Relaxed structures from a DFT study of Mn on Ga's site at the coherent twin boundary on (111) in GaSb (F-43m)

They can include metastable forms and reference structures, such as a clean host or a free molecule. Learned potentials proposed many of the starting structures, and made any amorphous part.

A guest at one site (Ga119MnSb120, charge -1, net moment 5 μB), relaxed in r2SCAN:
240
Lattice="13.009 -7.5107 0 0 15.0215 0 0 0 35.4334" pbc="T T T"
Sb 6.505 -3.756 2.643
Sb 10.842 -3.756 2.644
Sb 0 0 2.646
Sb 4.335 -0.001 2.645
Sb 8.673 0 2.636
Sb 2.167 3.755 2.645
Sb 6.504 3.755 2.643
Sb 10.841 3.756 2.645
Sb 0 7.512 2.643
Sb 4.336 7.511 2.636
Sb 8.674 7.51 2.645
Sb 2.168 11.267 2.645
Ga 8.674 -5.008 3.532
Ga 2.168 -1.251 3.536
Ga 6.507 -1.251 3.526
Ga 10.839 -1.25 3.526
Ga 0 2.503 3.536
Ga 4.336 2.503 3.532
Ga 8.673 2.501 3.527
Ga 2.171 6.26 3.526
Ga 6.503 6.26 3.527
Ga 10.842 6.259 3.536
Ga 0.001 10.015 3.532
Ga 4.337 10.012 3.527
Sb 8.675 -5.009 6.182
Sb 2.168 -1.252 6.186
Sb 6.509 -1.252 6.175
Sb 10.838 -1.248 6.175
Sb 0 2.504 6.186
Sb 4.333 2.502 6.182
Sb 8.67 2.499 6.175
Sb 2.171 6.263 6.175
Sb 6.499 6.259 6.175
Sb 10.84 6.258 6.186
Sb 0 10.017 6.182
Sb 4.338 10.01 6.175
Ga 10.842 -6.259 7.086
Ga 4.345 -2.508 7.06
Ga 8.675 -2.505 7.073
Ga 2.168 1.252 7.086
Ga 6.503 1.251 7.073
Ga 10.841 1.254 7.073
Ga 0 5.016 7.06
Ga 4.334 5.006 7.073
Ga 8.665 5.003 7.06
Ga 2.169 8.765 7.073
Ga 6.507 8.761 7.073
Ga 0 12.519 7.086
Sb 4.348 -2.511 9.722
Sb 8.678 -2.507 9.741
Sb 6.498 1.248 9.742
Sb 10.839 1.258 9.742
Sb -0.001 5.021 9.722
Sb 4.329 5.004 9.742
Sb 8.659 5 9.722
Sb 2.168 8.769 9.742
Sb 6.509 8.758 9.742
Sb 10.85 -6.265 9.752
Sb 2.158 1.246 9.752
Sb -0.001 12.529 9.752
Ga 13.008 -4.978 10.642
Ga 6.507 -1.258 10.628
Ga 10.842 -1.246 10.628
Ga 4.326 2.498 10.634
Ga 8.664 2.502 10.628
Ga 13.007 2.513 10.635
Ga 10.813 6.243 10.643
Ga 2.163 6.265 10.628
Ga 6.498 6.252 10.628
Ga 4.342 10.013 10.628
Ga 8.68 10.008 10.634
Ga 2.193 13.754 10.642
Sb 8.688 -5.016 13.285
Sb 2.185 -1.261 13.271
Sb 6.521 -1.259 13.279
Sb 10.838 -1.234 13.279
Sb 0 2.523 13.271
Sb 4.321 2.495 13.285
Sb 8.657 2.493 13.28
Sb 10.824 6.25 13.272
Sb 2.17 6.277 13.279
Sb 6.487 6.252 13.28
Sb -0.001 10.032 13.286
Sb 4.351 10.003 13.279
Ga 10.863 -3.739 14.14
Ga 4.34 -0.028 14.14
Ga 2.145 3.772 14.14
Ga 10.814 3.767 14.14
Ga 8.668 7.482 14.14
Ga 2.193 11.277 14.14
Ga 6.518 -3.764 14.153
Mn 0 0 14.165
Ga 8.672 0 14.156
Ga 6.49 3.747 14.153
Ga -0.001 7.527 14.153
Ga 4.336 7.511 14.157
Sb 6.505 -3.756 16.812
Sb 10.843 -3.767 16.806
Sb 0 0 16.843
Sb 4.325 0.003 16.806
Sb 8.672 0 16.815
Sb 2.165 3.744 16.806
Sb 6.503 3.755 16.813
Sb 10.849 3.764 16.806
Sb -0.001 7.512 16.812
Sb 4.336 7.511 16.815
Sb 8.683 7.514 16.806
Sb 2.159 11.274 16.806
Ga 10.858 -6.27 17.719
Ga 4.331 -2.501 17.687
Ga 8.68 -2.51 17.689
Ga 2.149 1.241 17.719
Ga 6.495 1.247 17.689
Ga 10.84 1.262 17.689
Ga -0.001 5.002 17.687
Ga 4.327 5.001 17.689
Ga 8.676 5.01 17.687
Ga 2.166 8.772 17.689
Ga 6.512 8.758 17.689
Ga -0.001 12.539 17.719
Sb 4.335 -2.503 20.349
Sb 0 5.005 20.348
Sb 8.674 5.008 20.349
Sb 10.829 -6.252 20.372
Sb 8.671 -2.505 20.351
Sb 2.18 1.258 20.372
Sb 6.504 1.253 20.351
Sb 10.842 1.251 20.351
Sb 4.337 5.006 20.351
Sb 2.166 8.762 20.351
Sb 6.504 8.764 20.351
Sb 0 12.504 20.372
Ga 8.665 -5.004 21.249
Ga 2.166 -1.252 21.238
Ga 6.502 -1.252 21.232
Ga 10.84 -1.254 21.232
Ga -0.001 2.502 21.238
Ga 4.343 2.507 21.249
Ga 8.673 2.504 21.233
Ga 2.167 6.257 21.232
Ga 6.505 6.259 21.233
Ga 10.841 6.259 21.239
Ga -0.001 10.006 21.249
Ga 4.334 10.015 21.232
Sb 8.667 -5.004 23.902
Sb 2.17 -1.253 23.895
Sb 6.504 -1.251 23.891
Sb 10.841 -1.253 23.891
Sb 0 2.505 23.895
Sb 4.342 2.507 23.902
Sb 8.673 2.504 23.891
Sb 2.168 6.258 23.891
Sb 6.505 6.259 23.891
Sb 10.839 6.258 23.895
Sb 0 10.008 23.902
Sb 4.336 10.014 23.891
Ga 6.499 -3.753 24.786
Ga 10.839 -3.755 24.783
Ga -0.001 0 24.781
Ga 4.337 0 24.783
Ga 8.672 -0.001 24.78
Ga 2.168 3.756 24.783
Ga 6.509 3.758 24.786
Ga 10.84 3.754 24.783
Ga -0.001 7.505 24.786
Ga 4.336 7.51 24.78
Ga 8.671 7.511 24.783
Ga 2.168 11.265 24.783
Sb 6.503 -3.754 27.459
Sb 10.841 -3.755 27.457
Sb 0.001 0 27.456
Sb 4.338 0 27.457
Sb 8.673 0 27.455
Sb 2.169 3.756 27.457
Sb 6.508 3.757 27.46
Sb 10.841 3.755 27.457
Sb 0.001 7.508 27.459
Sb 4.337 7.511 27.455
Sb 8.673 7.511 27.457
Sb 2.169 11.266 27.457
Ga 8.673 -5.006 28.344
Ga 2.17 -1.251 28.345
Ga 6.506 -1.25 28.347
Ga 10.841 -1.252 28.347
Ga 0.001 2.504 28.345
Ga 4.338 2.504 28.344
Ga 8.675 2.503 28.347
Ga 2.171 6.259 28.347
Ga 6.506 6.261 28.347
Ga 10.842 6.259 28.345
Ga 0.001 10.014 28.344
Ga 4.337 10.014 28.347
Sb 8.673 -5.008 30.997
Sb 2.168 -1.252 30.998
Sb 6.505 -1.252 30.999
Sb 10.841 -1.252 30.999
Sb 0 2.503 30.998
Sb 4.336 2.503 30.996
Sb 8.673 2.503 30.999
Sb 2.169 6.259 30.999
Sb 6.504 6.259 30.999
Sb 10.841 6.259 30.998
Sb 0 10.014 30.997
Sb 4.336 10.014 30.999
Ga 10.842 -6.259 31.883
Ga 4.337 -2.504 31.883
Ga 8.673 -2.505 31.883
Ga 2.169 1.252 31.883
Ga 6.504 1.252 31.883
Ga 10.842 1.252 31.883
Ga 0.001 5.007 31.883
Ga 4.337 5.006 31.883
Ga 8.673 5.007 31.883
Ga 2.168 8.763 31.883
Ga 6.506 8.763 31.883
Ga 0.001 12.518 31.883
Sb 10.841 -6.259 34.538
Sb 4.337 -2.504 34.537
Sb 8.673 -2.505 34.536
Sb 2.168 1.251 34.537
Sb 6.503 1.252 34.536
Sb 10.842 1.253 34.536
Sb 0 5.007 34.537
Sb 4.336 5.006 34.536
Sb 8.673 5.007 34.538
Sb 2.168 8.763 34.536
Sb 6.506 8.762 34.536
Sb 0 12.518 34.538
Ga 6.505 -3.756 35.424
Ga 10.842 -3.756 35.425
Ga 0.001 0 35.426
Ga 4.336 0 35.425
Ga 8.673 0 35.418
Ga 2.168 3.755 35.425
Ga 6.505 3.755 35.424
Ga 10.842 3.756 35.425
Ga 0.001 7.511 35.424
Ga 4.337 7.511 35.419
Ga 8.674 7.511 35.425
Ga 2.169 11.267 35.425

A guest at one site (Ga119MnSb120, charge -1, net moment 5 μB), relaxed in r2SCAN:
240
Lattice="13.009 -7.5107 0 0 15.0215 0 0 0 35.4334" pbc="T T T"
Ga 0.002 0.001 0.004
Ga 4.336 0.001 0.004
Ga 2.169 3.755 0.003
Sb 6.499 -3.752 2.643
Sb 10.83 -3.749 2.624
Sb 8.667 0.003 2.643
Sb 6.515 3.761 2.624
Sb 10.847 3.759 2.643
Sb 0.001 7.504 2.643
Sb 4.336 7.504 2.643
Sb 8.679 7.514 2.643
Sb 2.168 11.253 2.624
Sb 0.01 0.006 2.653
Sb 4.327 0.005 2.653
Sb 2.168 3.744 2.653
Ga 8.669 -5.001 3.524
Ga 12.985 -4.992 3.54
Ga 10.834 -1.251 3.524
Ga 6.496 -1.246 3.534
Ga 4.362 2.518 3.54
Ga 8.677 2.509 3.524
Ga 2.169 6.248 3.534
Ga 6.512 6.26 3.524
Ga 10.851 6.264 3.534
Ga 0.003 10.008 3.524
Ga 4.334 10.008 3.524
Ga 2.169 13.741 3.54
Sb 12.995 -5 6.17
Sb 6.488 -1.243 6.187
Sb 10.826 -1.24 6.177
Sb 4.35 2.512 6.169
Sb 8.69 2.51 6.177
Sb 13.006 2.485 6.177
Sb 2.168 6.24 6.187
Sb 6.52 6.27 6.177
Sb 10.857 6.268 6.187
Sb 4.339 9.996 6.177
Sb 8.655 10.022 6.176
Sb 2.168 13.754 6.17
Ga 10.838 -6.228 7.043
Ga 12.982 -2.516 7.043
Ga 6.507 1.282 7.043
Ga 4.365 4.994 7.043
Ga 0.025 12.5 7.043
Ga 4.312 12.501 7.042
Ga 8.66 -2.496 7.055
Mn 2.169 1.252 7.086
Ga 10.841 1.252 7.06
Ga 8.687 5.015 7.055
Ga 2.169 8.747 7.055
Ga 6.505 8.762 7.06
Sb 10.851 -6.251 9.727
Sb 8.67 -2.503 9.732
Sb 13.007 -2.518 9.727
Sb 6.493 1.259 9.727
Sb 10.84 1.251 9.735
Sb 4.337 4.993 9.727
Sb 8.674 5.008 9.732
Sb 2.168 8.76 9.732
Sb 6.504 8.762 9.735
Sb 0.012 12.523 9.727
Sb 4.323 12.523 9.726
Sb 2.167 1.251 9.773
Ga 8.679 -5.011 10.614
Ga 10.846 -1.258 10.614
Ga 2.167 -1.233 10.649
Ga 6.496 -1.249 10.605
Ga 0.016 2.493 10.648
Ga 4.318 2.493 10.648
Ga 8.663 2.5 10.614
Ga 2.167 6.25 10.605
Ga 6.497 6.253 10.614
Ga 10.846 6.262 10.606
Ga 0 10.021 10.614
Ga 4.334 10.022 10.614
Sb 8.672 -5.005 13.272
Sb 12.997 -5.001 13.298
Sb 10.839 -1.253 13.272
Sb 6.501 -1.25 13.266
Sb 4.348 2.51 13.297
Sb 8.673 2.506 13.273
Sb 2.168 6.255 13.266
Sb 6.507 6.258 13.273
Sb 10.845 6.261 13.266
Sb 0.002 10.013 13.272
Sb 4.334 10.013 13.272
Sb 2.168 13.756 13.298
Ga 6.502 -3.754 14.151
Ga 10.833 -3.752 14.171
Ga 0 0 14.162
Ga 4.335 0 14.162
Ga 8.669 0 14.151
Ga 2.168 3.754 14.162
Ga 6.511 3.759 14.171
Ga 10.842 3.757 14.152
Ga 0 7.507 14.152
Ga 4.335 7.507 14.152
Ga 8.675 7.511 14.152
Ga 2.167 11.257 14.171
Sb 6.504 -3.755 16.812
Sb 10.835 -3.752 16.826
Sb 4.338 -0.001 16.819
Sb 8.672 0 16.812
Sb 2.168 3.757 16.819
Sb 6.511 3.759 16.826
Sb 10.842 3.756 16.812
Sb 0 7.509 16.812
Sb 4.336 7.509 16.812
Sb 8.674 7.511 16.812
Sb 13.007 7.51 16.82
Sb 2.168 11.259 16.826
Ga 10.839 -6.259 17.702
Ga 8.667 -2.501 17.704
Ga 13.008 -2.503 17.702
Ga 2.168 1.251 17.7
Ga 6.505 1.252 17.702
Ga 10.84 1.251 17.696
Ga 4.337 5.008 17.702
Ga 8.678 5.01 17.704
Ga 2.168 8.756 17.704
Ga 6.504 8.762 17.696
Ga -0.001 12.516 17.702
Ga 4.336 12.516 17.702
Sb 10.84 -6.259 20.359
Sb 4.337 -2.504 20.358
Sb 8.67 -2.502 20.36
Sb 2.168 1.252 20.357
Sb 6.506 1.252 20.358
Sb 10.841 1.252 20.354
Sb 0 5.008 20.359
Sb 4.337 5.008 20.359
Sb 8.676 5.009 20.36
Sb 2.168 8.759 20.36
Sb 6.505 8.763 20.354
Sb 0 12.517 20.359
Ga 8.671 -5.007 21.242
Ga 2.168 -1.253 21.241
Ga 6.503 -1.251 21.246
Ga 10.84 -1.251 21.242
Ga -0.001 2.504 21.241
Ga 4.337 2.504 21.241
Ga 8.674 2.504 21.242
Ga 2.168 6.257 21.246
Ga 6.505 6.26 21.242
Ga 10.842 6.26 21.246
Ga 0 10.013 21.242
Ga 4.336 10.013 21.242
Sb 8.673 -5.007 23.896
Sb 2.169 -1.252 23.895
Sb 6.504 -1.251 23.898
Sb 10.841 -1.251 23.896
Sb 0 2.504 23.895
Sb 4.337 2.504 23.895
Sb 8.674 2.504 23.896
Sb 2.169 6.258 23.899
Sb 6.506 6.26 23.896
Sb 10.842 6.26 23.899
Sb 0 10.014 23.896
Sb 4.337 10.014 23.896
Ga 6.504 -3.756 24.787
Ga 10.841 -3.755 24.786
Ga 0.001 0 24.786
Ga 4.335 0 24.786
Ga 8.673 0 24.787
Ga 2.168 3.754 24.786
Ga 6.505 3.755 24.786
Ga 10.841 3.755 24.787
Ga -0.001 7.51 24.787
Ga 4.337 7.51 24.787
Ga 8.672 7.511 24.787
Ga 2.168 11.266 24.786
Sb 6.506 -3.755 27.458
Sb 10.842 -3.755 27.458
Sb 0.002 0.001 27.457
Sb 4.336 0.001 27.457
Sb 8.674 0.001 27.458
Sb 2.169 3.754 27.457
Sb 6.506 3.756 27.458
Sb 10.842 3.756 27.458
Sb 0.001 7.511 27.458
Sb 4.338 7.511 27.458
Sb 8.674 7.511 27.458
Sb 2.169 11.267 27.458
Ga 8.674 -5.006 28.349
Ga 2.17 -1.251 28.349
Ga 6.505 -1.25 28.345
Ga 10.843 -1.251 28.349
Ga 0.002 2.504 28.349
Ga 4.338 2.504 28.349
Ga 8.675 2.504 28.349
Ga 2.17 6.258 28.345
Ga 6.506 6.26 28.349
Ga 10.844 6.261 28.346
Ga 0.002 10.015 28.349
Ga 4.338 10.015 28.349
Sb 8.673 -5.007 30.999
Sb 2.169 -1.251 30.999
Sb 6.502 -1.25 30.994
Sb 10.841 -1.252 30.999
Sb 0.001 2.503 30.999
Sb 4.336 2.503 30.999
Sb 8.673 2.504 30.999
Sb 2.169 6.256 30.994
Sb 6.505 6.259 30.999
Sb 10.844 6.261 30.994
Sb 0.001 10.014 30.999
Sb 4.337 10.014 30.999
Ga 10.842 -6.259 31.886
Ga 4.337 -2.503 31.886
Ga 8.67 -2.501 31.88
Ga 2.169 1.252 31.89
Ga 6.505 1.252 31.886
Ga 10.842 1.252 31.887
Ga 0.001 5.007 31.886
Ga 4.337 5.007 31.886
Ga 8.678 5.01 31.88
Ga 2.169 8.758 31.88
Ga 6.505 8.763 31.887
Ga 0.001 12.519 31.886
Sb 10.844 -6.258 34.537
Sb 4.334 -2.501 34.537
Sb 8.665 -2.499 34.53
Sb 2.168 1.252 34.542
Sb 6.502 1.253 34.537
Sb 10.841 1.252 34.539
Sb 0.001 5.004 34.537
Sb 4.336 5.004 34.537
Sb 8.681 5.012 34.529
Sb 2.169 8.754 34.53
Sb 6.505 8.763 34.539
Sb 0.003 12.52 34.537
Ga 6.501 -3.754 35.425
Ga 10.832 -3.75 35.413
Ga 8.67 0.003 35.425
Ga 6.515 3.761 35.412
Ga 10.845 3.757 35.425
Ga 0 7.507 35.425
Ga 4.338 7.507 35.425
Ga 8.677 7.514 35.425
Ga 2.169 11.256 35.413

A guest at one site (Ga119MnSb120, charge -1, net moment 5 μB), relaxed in r2SCAN:
240
Lattice="13.009 -7.5107 0 0 15.0215 0 0 0 35.4334" pbc="T T T"
Ga 4.337 0.002 -0.003
Ga 2.17 3.755 -0.003
Ga 6.504 3.755 -0.003
Sb 10.839 -3.753 2.638
Sb 0.001 0.001 2.644
Sb 4.336 0.005 2.649
Sb 8.671 0.001 2.644
Sb 13.006 0.001 2.638
Sb 2.172 3.753 2.649
Sb 6.5 3.753 2.649
Sb 10.843 3.757 2.638
Sb 4.336 7.509 2.644
Sb 8.675 7.511 2.638
Sb 2.169 11.263 2.638
Sb 6.503 11.263 2.638
Ga 8.673 -5.007 3.527
Ga 13.006 -5.003 3.527
Ga 6.503 -1.256 3.527
Ga 10.84 -1.251 3.53
Ga 8.676 2.508 3.527
Ga 2.164 6.26 3.527
Ga 6.51 6.26 3.527
Ga 10.842 6.26 3.531
Ga 0 10.015 3.527
Ga 4.337 10.013 3.531
Ga 2.17 13.765 3.527
Ga 4.337 2.504 3.564
Sb 8.672 -5.007 6.176
Sb 13.005 -5.006 6.173
Sb 6.505 -1.256 6.173
Sb 10.842 -1.252 6.181
Sb 4.336 2.503 6.212
Sb 8.676 2.505 6.173
Sb 2.165 6.261 6.173
Sb 6.507 6.261 6.173
Sb 10.839 6.258 6.181
Sb 0 10.014 6.176
Sb 4.336 10.016 6.181
Sb 2.167 13.766 6.173
Ga 10.84 -6.257 7.069
Ga 4.337 -2.501 7.075
Ga 8.673 -2.505 7.069
Ga 2.148 1.24 7.082
Ga 6.526 1.24 7.081
Ga 10.842 1.253 7.069
Ga 0.002 5.007 7.075
Ga 4.337 5.032 7.082
Ga 8.671 5.006 7.075
Ga 2.167 8.763 7.069
Ga 6.506 8.763 7.069
Ga 0.001 12.517 7.069
Sb 4.335 -2.485 9.745
Sb 8.687 -2.517 9.739
Sb 2.144 1.238 9.728
Sb 6.527 1.238 9.728
Sb 10.859 1.245 9.739
Sb 0.016 4.997 9.745
Sb 4.336 5.033 9.728
Sb 8.655 4.998 9.745
Sb 12.993 4.993 9.739
Sb 2.163 8.782 9.739
Sb 6.508 8.782 9.739
Sb 10.821 8.756 9.74
Ga 8.671 -5.008 10.624
Ga 13.002 -5.037 10.605
Ga 10.854 -1.26 10.615
Ga 6.531 -1.243 10.605
Mn 4.335 2.503 10.614
Ga 8.677 2.474 10.605
Ga 2.19 6.277 10.605
Ga 6.481 6.278 10.605
Ga 10.825 6.25 10.615
Ga -0.001 10.014 10.624
Ga 4.335 10.03 10.615
Ga 2.139 13.779 10.605
Sb 8.672 -5.007 13.278
Sb 10.842 -1.252 13.272
Sb 2.176 -1.244 13.268
Sb 6.496 -1.244 13.268
Sb 0.011 2.507 13.268
Sb 4.337 2.504 13.296
Sb 8.661 2.507 13.267
Sb 2.171 6.247 13.268
Sb 6.502 6.248 13.268
Sb 10.84 6.259 13.272
Sb 0 10.014 13.278
Sb 4.336 10.015 13.272
Ga 10.849 -3.76 14.15
Ga 6.503 -3.746 14.15
Ga 0.004 0.002 14.147
Ga 8.668 0.002 14.147
Ga 10.831 3.751 14.15
Ga 0.008 7.504 14.15
Ga 4.336 7.506 14.147
Ga 8.664 7.505 14.15
Ga 2.168 11.276 14.15
Ga 4.336 0.023 14.177
Ga 2.188 3.743 14.177
Ga 6.483 3.743 14.177
Sb 10.841 -3.754 16.811
Sb 0.002 0.001 16.809
Sb 4.336 -0.013 16.831
Sb 8.671 0.001 16.808
Sb 13.008 -0.001 16.811
Sb 2.157 3.762 16.831
Sb 6.516 3.762 16.831
Sb 10.841 3.757 16.811
Sb 4.336 7.509 16.808
Sb 8.674 7.51 16.811
Sb 2.17 11.265 16.812
Sb 6.503 11.265 16.811
Ga 10.842 -6.259 17.693
Ga 8.671 -2.503 17.693
Ga 13.002 -2.5 17.709
Ga 2.169 1.252 17.699
Ga 6.503 1.252 17.698
Ga 10.839 1.252 17.692
Ga 4.336 5.005 17.699
Ga 8.678 5.01 17.71
Ga 2.168 8.76 17.693
Ga 6.504 8.761 17.693
Ga 0.001 12.518 17.693
Ga 4.336 12.51 17.71
Sb 10.842 -6.259 20.353
Sb 8.672 -2.503 20.352
Sb 13.004 -2.501 20.365
Sb 2.167 1.251 20.357
Sb 6.506 1.251 20.357
Sb 10.84 1.252 20.352
Sb 4.336 5.009 20.357
Sb 8.678 5.01 20.365
Sb 2.168 8.762 20.353
Sb 6.505 8.762 20.353
Sb 0.001 12.518 20.353
Sb 4.336 12.512 20.365
Ga 8.672 -5.008 21.237
Ga 6.504 -1.253 21.24
Ga 10.836 -1.25 21.243
Ga -0.001 2.503 21.24
Ga 4.336 2.503 21.238
Ga 8.673 2.503 21.24
Ga 2.167 6.259 21.24
Ga 6.505 6.259 21.24
Ga 10.845 6.261 21.243
Ga 0 10.014 21.237
Ga 4.336 10.008 21.243
Ga 2.167 13.768 21.24
Sb 8.673 -5.007 23.893
Sb 2.168 -1.252 23.896
Sb 6.505 -1.253 23.896
Sb 10.839 -1.25 23.897
Sb 0 2.503 23.896
Sb 4.337 2.503 23.894
Sb 8.674 2.503 23.896
Sb 2.168 6.259 23.896
Sb 6.505 6.259 23.896
Sb 10.844 6.26 23.898
Sb 0 10.014 23.893
Sb 4.337 10.011 23.897
Ga 6.504 -3.757 24.784
Ga 10.84 -3.755 24.784
Ga 0.001 0 24.788
Ga 4.336 -0.001 24.783
Ga 8.671 0 24.788
Ga 2.168 3.755 24.783
Ga 6.504 3.755 24.783
Ga 10.841 3.755 24.784
Ga -0.001 7.511 24.784
Ga 4.336 7.509 24.788
Ga 8.673 7.511 24.784
Ga 2.168 11.265 24.784
Sb 6.506 -3.755 27.457
Sb 10.842 -3.755 27.457
Sb 0.001 0 27.46
Sb 4.337 0.001 27.457
Sb 8.673 0 27.46
Sb 2.169 3.755 27.457
Sb 6.505 3.755 27.457
Sb 10.842 3.755 27.457
Sb 0.001 7.511 27.457
Sb 4.337 7.511 27.46
Sb 8.674 7.511 27.457
Sb 2.169 11.266 27.457
Ga 8.674 -5.007 28.347
Ga 2.171 -1.251 28.347
Ga 6.505 -1.251 28.347
Ga 10.843 -1.251 28.347
Ga 0.002 2.505 28.347
Ga 4.338 2.504 28.347
Ga 8.674 2.505 28.347
Ga 2.169 6.259 28.347
Ga 6.507 6.259 28.347
Ga 10.842 6.259 28.347
Ga 0.002 10.015 28.347
Ga 4.338 10.015 28.347
Sb 8.673 -5.007 30.998
Sb 2.169 -1.251 30.998
Sb 6.504 -1.251 30.998
Sb 10.842 -1.252 30.998
Sb 0.001 2.504 30.998
Sb 4.336 2.503 30.999
Sb 8.672 2.504 30.998
Sb 2.168 6.258 30.998
Sb 6.505 6.258 30.998
Sb 10.84 6.258 30.998
Sb 0 10.014 30.998
Sb 4.336 10.015 30.998
Ga 10.842 -6.259 31.883
Ga 4.337 -2.503 31.886
Ga 8.673 -2.503 31.883
Ga 2.169 1.252 31.886
Ga 6.505 1.252 31.886
Ga 10.841 1.252 31.883
Ga 0.001 5.007 31.886
Ga 4.337 5.007 31.886
Ga 8.673 5.007 31.886
Ga 2.169 8.762 31.883
Ga 6.505 8.762 31.883
Ga 0.001 12.519 31.883
Sb 10.842 -6.258 34.535
Sb 4.336 -2.502 34.538
Sb 8.671 -2.503 34.535
Sb 2.169 1.252 34.539
Sb 6.504 1.252 34.539
Sb 10.839 1.252 34.535
Sb 0.001 5.006 34.538
Sb 4.336 5.006 34.539
Sb 8.671 5.006 34.538
Sb 2.168 8.761 34.535
Sb 6.504 8.761 34.535
Sb 0.001 12.519 34.535
Ga 10.84 -3.754 35.421
Ga 0.001 0 35.426
Ga 8.673 0 35.426
Ga 13.007 0.001 35.421
Ga 10.843 3.757 35.421
Ga 4.337 7.511 35.426
Ga 8.675 7.511 35.421
Ga 2.169 11.264 35.421
Ga 6.504 11.264 35.421
